Relaxed structures from a DFT study of Be on In's site at the In core of the 90° Shockley partial in InP (F-43m)

They can include metastable forms and reference structures, such as a clean host or a free molecule. Learned potentials proposed many of the starting structures, and made any amorphous part.

The defect in the dipole's cell (BeIn287P288, net moment 1 μB), relaxed in r2SCAN:
576
Lattice="20.4103 -20.5032 0.021 22.9027 20.5032 -0.0398 0 0 16.707" pbc="T T T"
In 23.658 -16.658 0.024
P 11.418 -10.667 0.019
In 28.293 -9.855 0.014
P 21.138 -7.263 0.003
P 28.309 -7.291 0.009
In 8.954 -6.356 0.013
In 23.549 -6.402 0.002
In 30.703 -6.442 0.027
P 30.782 -3.873 0.011
P 37.695 -3.93 -0.002
P 8.86 -3.798 0.01
P 16.476 -3.836 -0.003
P 23.693 -3.84 -0.003
In 18.923 -2.984 0.001
P 19.329 -0.447 0.008
In 1.112 0.431 -0.002
In 8.18 0.423 0.002
P 36.883 2.936 -0.009
P 22.054 2.987 -0.008
P 14.952 3.135 0.016
In 10.312 3.896 0.011
In 17.336 3.907 0.009
In 24.474 3.86 -0.013
P 17.434 6.448 0.008
P 24.594 6.417 -0.006
P 31.883 6.359 0.037
In 19.825 7.281 -0.003
In 27.015 7.263 -0.001
In 34.308 7.251 -0.01
P 12.647 9.791 -0.013
P 19.839 9.832 0.005
P 27.053 9.826 -0.007
In 15.039 10.624 0.033
In 22.233 10.691 -0.01
In 29.473 10.685 0.006
P 29.445 13.25 -0.018
P 22.183 13.25 -0.016
In 17.391 14.024 -0.004
In 24.587 14.104 -0.024
In 19.641 17.493 -0.033
P 3.537 -0.44 0.054
In 31.865 3.779 0.111
P 15.006 13.174 0.088
In 14.477 0.631 0.228
In 33.185 -3.093 0.289
P 33.934 -0.619 0.9
In 11.97 0.765 1.501
P 36.007 -0.631 1.741
P 12.742 -3.699 1.947
In 12.67 -6.283 2.036
P 30.048 -0.501 2.005
In 25.377 0.442 1.992
In 40.853 0.447 2.038
In 23.228 17.511 2.047
P 22.85 20.058 2.044
P 17.635 -17.506 2.087
In 20.049 -16.648 2.091
P 19.919 -14.094 2.091
P 27.105 -14.078 2.073
In 15.033 -13.265 2.096
In 22.328 -13.242 2.09
P 15.037 -10.684 2.092
P 22.289 -10.685 2.087
P 29.461 -10.736 2.095
In 31.855 -9.916 2.095
In 10.216 -9.764 2.112
In 17.466 -9.824 2.094
In 24.692 -9.827 2.09
P 31.844 -7.374 2.095
P 17.517 -7.256 2.099
P 24.722 -7.271 2.087
P 10.233 -7.176 2.097
In 19.945 -6.406 2.093
In 27.125 -6.434 2.086
P 27.228 -3.872 2.076
P 5.226 -3.815 2.1
P 20.096 -3.845 2.098
In 36.514 -3.146 2.102
In 22.521 -2.97 2.081
In 29.622 -3.045 2.094
In 7.649 -2.918 2.136
In 15.271 -2.928 2.065
P 15.835 -0.432 2.139
P 22.934 -0.428 2.06
In 4.774 0.441 2.116
In 18.224 0.428 2.121
P 4.461 2.989 2.088
P 18.479 2.982 2.088
P 25.7 2.99 2.063
In 35.547 3.72 2.078
In 20.876 3.849 2.085
In 28.156 3.822 2.072
In 6.854 3.875 2.087
In 13.687 3.956 2.078
P 35.509 6.318 2.067
P 20.997 6.407 2.087
P 28.24 6.39 2.081
P 13.833 6.486 2.088
In 9.114 7.208 2.098
In 30.674 7.238 2.13
In 16.233 7.262 2.096
In 23.397 7.276 2.084
P 16.241 9.807 2.117
P 23.435 9.836 2.081
P 30.706 9.821 2.094
In 18.63 10.66 2.095
In 25.845 10.696 2.079
P 18.585 13.213 2.094
P 25.813 13.259 2.069
In 20.97 14.084 2.076
In 28.229 14.126 2.072
P 20.841 16.642 2.056
In 34.223 -6.549 2.224
P 7.239 -0.372 2.225
P 33.034 2.883 2.249
P 11.291 3.153 2.23
P 34.166 -4.008 2.41
In 32.351 0.413 2.649
P 12.172 -0.376 3.877
In 28.826 0.425 4.038
In 37.087 0.426 3.99
In 11.612 -2.875 4.101
P 26.44 -0.444 4.13
P 39.568 -0.44 4.054
In 1.146 0.436 4.149
P 14.885 2.985 4.125
P 36.855 2.97 4.147
P 8.213 3.246 4.135
In 39.297 3.84 4.127
Be 10.288 3.976 4.098
P 10.268 6.19 4.114
P 24.444 16.649 4.139
In 19.637 17.521 4.132
P 21.249 -17.517 4.177
In 23.651 -16.657 4.177
P 16.279 -14.103 4.178
P 23.517 -14.105 4.176
In 25.918 -13.259 4.167
In 18.703 -13.247 4.177
P 11.421 -10.679 4.193
P 18.679 -10.687 4.177
P 25.86 -10.705 4.173
In 28.264 -9.89 4.169
In 13.835 -9.766 4.171
In 21.094 -9.833 4.176
P 21.141 -7.273 4.176
P 28.251 -7.344 4.175
P 13.861 -7.18 4.152
In 30.661 -6.601 4.187
In 16.314 -6.365 4.184
In 23.547 -6.407 4.172
In 9.029 -6.256 4.189
P 30.641 -4.075 4.166
P 37.702 -3.912 4.203
P 16.43 -3.802 4.192
P 23.685 -3.849 4.168
P 9.059 -3.65 4.188
In 3.945 -2.991 4.179
In 18.898 -2.967 4.181
In 26.091 -2.993 4.162
P 3.555 -0.449 4.168
P 19.337 -0.433 4.235
In 14.63 0.428 4.205
In 21.772 0.436 4.177
P 29.353 2.945 4.183
P 22.072 2.986 4.167
In 17.28 3.829 4.168
In 24.492 3.853 4.155
P 17.398 6.387 4.182
P 24.611 6.416 4.165
P 31.879 6.351 4.242
In 12.576 7.222 4.167
In 19.793 7.245 4.174
In 34.31 7.236 4.162
In 27.03 7.278 4.165
P 12.62 9.777 4.176
P 19.826 9.803 4.177
P 27.078 9.848 4.163
In 15.025 10.584 4.211
In 22.22 10.674 4.17
In 29.499 10.728 4.173
P 22.177 13.233 4.162
P 29.506 13.311 4.156
In 17.384 14.031 4.188
In 24.578 14.092 4.155
In 8.303 0.715 4.298
In 31.848 3.771 4.331
P 15.018 13.132 4.264
In 32.926 -3.13 4.489
P 32.25 -0.638 5.127
In 10.986 0.749 5.795
P 30.171 -0.635 5.949
P 11.271 3.248 5.952
P 36.123 -0.504 6.134
In 40.826 0.433 6.143
In 9.117 7.204 6.144
P 29.463 -10.735 6.242
In 29.583 -3.131 6.239
In 7.637 -2.923 6.249
In 25.349 0.456 6.246
P 4.458 2.995 6.225
In 6.854 3.881 6.188
In 13.727 3.864 6.203
In 28.122 3.852 6.244
P 13.823 6.419 6.236
P 25.811 13.248 6.241
In 20.971 14.092 6.246
In 28.226 14.113 6.239
P 20.838 16.652 6.223
In 23.227 17.523 6.223
P 22.859 20.073 6.188
P 17.613 -17.516 6.258
In 20.035 -16.66 6.262
P 19.909 -14.103 6.268
P 27.106 -14.074 6.26
In 22.32 -13.252 6.264
In 15.075 -13.221 6.267
P 15.053 -10.653 6.256
P 22.28 -10.693 6.267
In 31.85 -9.892 6.282
In 10.218 -9.769 6.281
In 17.482 -9.814 6.264
In 24.682 -9.836 6.256
P 17.53 -7.254 6.259
P 24.708 -7.28 6.264
P 31.844 -7.348 6.298
P 10.232 -7.181 6.278
In 27.113 -6.461 6.265
In 19.956 -6.404 6.263
In 12.672 -6.299 6.263
P 27.19 -3.904 6.263
P 5.22 -3.83 6.259
P 20.103 -3.849 6.258
P 12.741 -3.711 6.263
In 36.506 -3.053 6.274
In 22.527 -2.978 6.259
In 15.249 -2.909 6.301
P 7.093 -0.404 6.271
P 22.941 -0.438 6.261
In 4.683 0.443 6.259
In 18.089 0.434 6.305
P 18.463 2.977 6.256
P 25.681 3.001 6.254
In 20.872 3.838 6.251
In 35.64 3.844 6.277
P 20.994 6.399 6.259
P 28.23 6.413 6.262
P 35.558 6.405 6.252
In 16.215 7.241 6.269
In 23.398 7.266 6.252
In 30.662 7.265 6.306
P 16.236 9.791 6.297
P 23.435 9.828 6.255
P 30.701 9.839 6.269
In 18.628 10.644 6.264
In 25.846 10.685 6.251
P 18.593 13.197 6.265
In 34.234 -6.539 6.365
P 15.618 -0.37 6.411
P 33.219 2.94 6.43
P 34.19 -3.992 6.484
In 33.843 0.462 6.82
P 10.565 -0.415 8.05
In 29.121 0.433 8.192
In 37.362 0.403 8.166
In 10.306 3.92 8.215
P 21.257 -17.517 8.341
In 23.663 -16.659 8.334
P 23.527 -14.101 8.347
In 25.915 -13.212 8.329
P 25.88 -10.661 8.343
In 28.293 -9.853 8.325
P 28.308 -7.289 8.348
P 13.893 -7.225 8.33
P 16.48 -3.838 8.348
In 26.101 -2.966 8.344
In 11.285 -2.898 8.253
P 39.75 -0.453 8.275
P 19.343 -0.448 8.343
P 26.634 -0.435 8.262
In 1.144 0.432 8.334
In 21.751 0.44 8.329
P 36.884 2.937 8.344
P 7.942 3.009 8.32
P 22.058 2.989 8.344
P 29.387 2.975 8.312
P 14.95 3.111 8.307
In 17.333 3.9 8.337
In 24.477 3.862 8.341
In 39.301 3.854 8.321
P 24.596 6.418 8.347
P 10.251 6.461 8.297
In 12.654 7.252 8.324
In 19.823 7.279 8.348
In 34.308 7.251 8.346
P 12.648 9.795 8.339
P 27.055 9.828 8.346
In 22.234 10.693 8.343
P 22.187 13.252 8.336
P 29.446 13.253 8.337
In 17.392 14.024 8.348
In 24.591 14.107 8.33
P 24.465 16.666 8.31
In 19.641 17.493 8.319
P 16.284 -14.09 8.36
In 18.707 -13.237 8.358
P 11.418 -10.668 8.375
P 18.677 -10.675 8.359
In 13.844 -9.797 8.353
In 21.095 -9.824 8.356
P 21.137 -7.262 8.358
In 8.957 -6.359 8.368
In 16.336 -6.392 8.352
In 23.548 -6.402 8.354
In 30.702 -6.44 8.373
P 30.782 -3.871 8.361
P 37.696 -3.929 8.351
P 8.863 -3.798 8.364
P 23.692 -3.839 8.352
In 3.974 -2.974 8.355
In 18.927 -2.984 8.353
P 3.584 -0.429 8.383
In 8.188 0.455 8.404
P 17.432 6.442 8.356
P 31.883 6.359 8.391
In 27.016 7.266 8.352
P 19.839 9.832 8.355
In 15.04 10.625 8.385
In 29.474 10.688 8.359
P 15.007 13.175 8.441
In 31.865 3.779 8.466
In 33.185 -3.092 8.64
In 14.536 0.597 8.562
P 33.933 -0.618 9.254
In 12.054 0.619 9.844
P 36.007 -0.628 10.093
P 12.751 -3.707 10.286
In 25.376 0.441 10.347
P 11.409 3.061 10.338
P 17.643 -17.504 10.434
In 20.059 -16.648 10.434
P 19.923 -14.095 10.44
P 27.086 -14.052 10.419
In 22.333 -13.245 10.436
P 15.038 -10.683 10.448
P 22.293 -10.687 10.438
P 29.451 -10.678 10.431
In 31.861 -9.9 10.441
In 17.467 -9.821 10.45
In 24.695 -9.828 10.436
P 31.846 -7.36 10.446
P 24.724 -7.271 10.438
In 19.945 -6.403 10.449
In 27.127 -6.437 10.432
In 12.673 -6.289 10.385
P 27.228 -3.874 10.428
In 22.521 -2.969 10.437
In 29.622 -3.045 10.446
In 15.28 -2.921 10.417
P 30.047 -0.501 10.359
P 22.931 -0.426 10.415
In 40.864 0.45 10.381
P 4.402 2.981 10.419
P 18.478 2.989 10.428
P 25.698 2.989 10.418
In 35.549 3.721 10.432
In 28.155 3.822 10.426
In 6.763 3.909 10.385
In 13.776 3.949 10.397
In 20.876 3.854 10.433
P 35.511 6.319 10.421
P 20.999 6.41 10.438
P 28.24 6.39 10.434
P 13.839 6.481 10.435
In 9.07 7.285 10.381
In 16.242 7.265 10.447
In 23.399 7.278 10.437
P 23.435 9.838 10.434
P 30.706 9.822 10.447
In 18.635 10.662 10.446
In 25.845 10.697 10.433
P 18.588 13.216 10.446
P 25.814 13.26 10.423
In 20.974 14.087 10.428
In 28.23 14.128 10.429
P 20.844 16.645 10.408
In 23.232 17.514 10.398
P 22.864 20.063 10.378
In 15.035 -13.264 10.45
In 10.215 -9.761 10.467
P 17.516 -7.253 10.457
P 10.233 -7.173 10.454
P 5.227 -3.815 10.456
P 20.094 -3.841 10.455
In 36.516 -3.142 10.454
In 7.65 -2.912 10.491
P 15.897 -0.435 10.481
In 4.793 0.439 10.478
In 18.27 0.432 10.465
In 30.674 7.239 10.483
P 16.246 9.811 10.469
In 34.226 -6.541 10.575
P 7.245 -0.374 10.6
P 33.035 2.883 10.603
P 34.168 -4.001 10.763
In 32.35 0.414 11.002
P 12.308 -0.408 12.221
In 37.094 0.428 12.342
In 11.639 -2.874 12.447
P 39.577 -0.434 12.401
In 28.824 0.423 12.392
P 21.237 -17.518 12.53
In 23.637 -16.657 12.534
P 16.284 -14.103 12.531
P 23.513 -14.105 12.53
In 18.708 -13.248 12.53
In 25.908 -13.249 12.526
P 11.421 -10.676 12.547
P 18.683 -10.687 12.531
P 25.857 -10.698 12.528
In 28.255 -9.874 12.525
In 13.835 -9.761 12.526
In 21.099 -9.835 12.529
P 21.143 -7.274 12.53
P 28.251 -7.332 12.53
P 13.859 -7.174 12.508
In 30.662 -6.596 12.541
In 16.311 -6.357 12.541
In 23.55 -6.409 12.527
In 9.03 -6.236 12.546
P 30.642 -4.071 12.52
P 23.686 -3.851 12.523
P 9.065 -3.63 12.549
In 3.942 -2.989 12.534
In 18.894 -2.959 12.537
In 26.094 -2.998 12.517
P 3.542 -0.447 12.514
P 26.438 -0.447 12.485
In 1.139 0.436 12.496
In 21.774 0.438 12.536
P 29.352 2.945 12.537
P 14.905 2.979 12.476
P 22.064 2.99 12.52
P 36.862 2.973 12.499
P 7.88 3.108 12.492
In 17.295 3.834 12.519
In 39.306 3.84 12.48
In 10.27 3.945 12.472
In 24.487 3.853 12.509
P 17.404 6.392 12.535
P 24.61 6.417 12.518
P 10.258 6.485 12.473
In 19.798 7.249 12.527
In 34.31 7.238 12.516
In 12.654 7.292 12.523
In 27.03 7.278 12.519
P 12.642 9.832 12.528
P 19.827 9.806 12.53
P 27.078 9.848 12.517
In 22.221 10.676 12.523
In 29.5 10.731 12.527
P 22.176 13.234 12.516
P 29.509 13.313 12.51
In 17.396 14.044 12.541
In 24.577 14.093 12.509
P 24.441 16.649 12.492
In 19.643 17.528 12.484
P 37.708 -3.901 12.556
P 16.425 -3.792 12.553
P 19.341 -0.426 12.602
In 14.706 0.409 12.56
P 31.879 6.351 12.595
In 15.05 10.615 12.565
P 15.028 13.155 12.618
In 8.37 0.594 12.732
In 31.848 3.771 12.685
In 32.927 -3.126 12.842
P 32.251 -0.636 13.481
In 10.846 0.611 14.027
P 30.171 -0.635 14.303
P 36.127 -0.501 14.486
In 40.825 0.435 14.497
P 22.856 20.075 14.541
P 17.616 -17.515 14.616
In 20.039 -16.661 14.625
P 19.911 -14.104 14.624
P 27.088 -14.064 14.627
In 22.323 -13.254 14.624
In 15.076 -13.219 14.62
P 15.054 -10.651 14.61
P 22.284 -10.695 14.623
P 29.453 -10.684 14.616
In 31.855 -9.88 14.644
In 10.217 -9.764 14.634
In 17.483 -9.812 14.616
In 24.685 -9.837 14.619
P 17.529 -7.252 14.612
P 24.71 -7.281 14.62
P 10.231 -7.176 14.631
In 27.116 -6.465 14.628
In 19.955 -6.403 14.616
In 12.668 -6.288 14.621
P 27.193 -3.907 14.619
P 5.203 -3.847 14.613
P 20.101 -3.846 14.613
P 12.732 -3.702 14.633
In 29.584 -3.131 14.595
In 22.526 -2.978 14.613
In 36.509 -3.05 14.628
In 7.613 -2.92 14.613
P 6.987 -0.437 14.649
P 22.936 -0.437 14.623
In 4.625 0.431 14.637
In 25.347 0.455 14.602
P 4.393 2.986 14.608
P 18.454 2.983 14.622
P 25.678 3 14.607
P 11.415 3.057 14.566
In 20.865 3.838 14.608
In 35.644 3.844 14.629
In 6.769 3.892 14.612
In 13.808 3.863 14.584
In 28.12 3.852 14.597
P 13.832 6.419 14.593
P 20.993 6.399 14.613
P 28.229 6.412 14.615
P 35.56 6.405 14.605
In 16.225 7.247 14.625
In 9.075 7.271 14.582
In 23.396 7.263 14.605
P 23.431 9.824 14.609
P 30.701 9.839 14.622
In 18.633 10.647 14.619
In 25.842 10.68 14.605
P 18.595 13.2 14.619
P 25.803 13.24 14.595
In 20.973 14.093 14.601
In 28.217 14.103 14.592
P 20.837 16.654 14.577
In 23.225 17.524 14.578
P 31.846 -7.338 14.653
In 34.237 -6.532 14.721
In 15.237 -2.896 14.663
In 18.087 0.439 14.676
In 30.661 7.265 14.659
P 16.241 9.797 14.651
P 34.192 -3.986 14.838
P 15.617 -0.356 14.803
P 33.222 2.94 14.783
In 33.845 0.462 15.173
P 10.579 -0.399 16.41
In 29.122 0.433 16.546
In 37.363 0.402 16.522
In 11.275 -2.868 16.629
P 39.751 -0.453 16.63
P 26.635 -0.436 16.615
P 21.25 -17.516 16.716
P 16.284 -14.09 16.713
P 23.524 -14.101 16.713
In 18.707 -13.238 16.713
In 25.915 -13.215 16.713
P 18.677 -10.676 16.71
P 25.881 -10.664 16.709
In 13.843 -9.792 16.706
In 21.094 -9.825 16.709
P 13.89 -7.219 16.686
In 16.334 -6.39 16.706
In 3.966 -2.979 16.708
In 26.101 -2.966 16.698
In 21.74 0.439 16.691
P 7.943 2.987 16.673
P 29.387 2.975 16.664
In 39.299 3.853 16.676
P 10.254 6.443 16.662
In 12.652 7.247 16.684
P 24.457 16.661 16.666
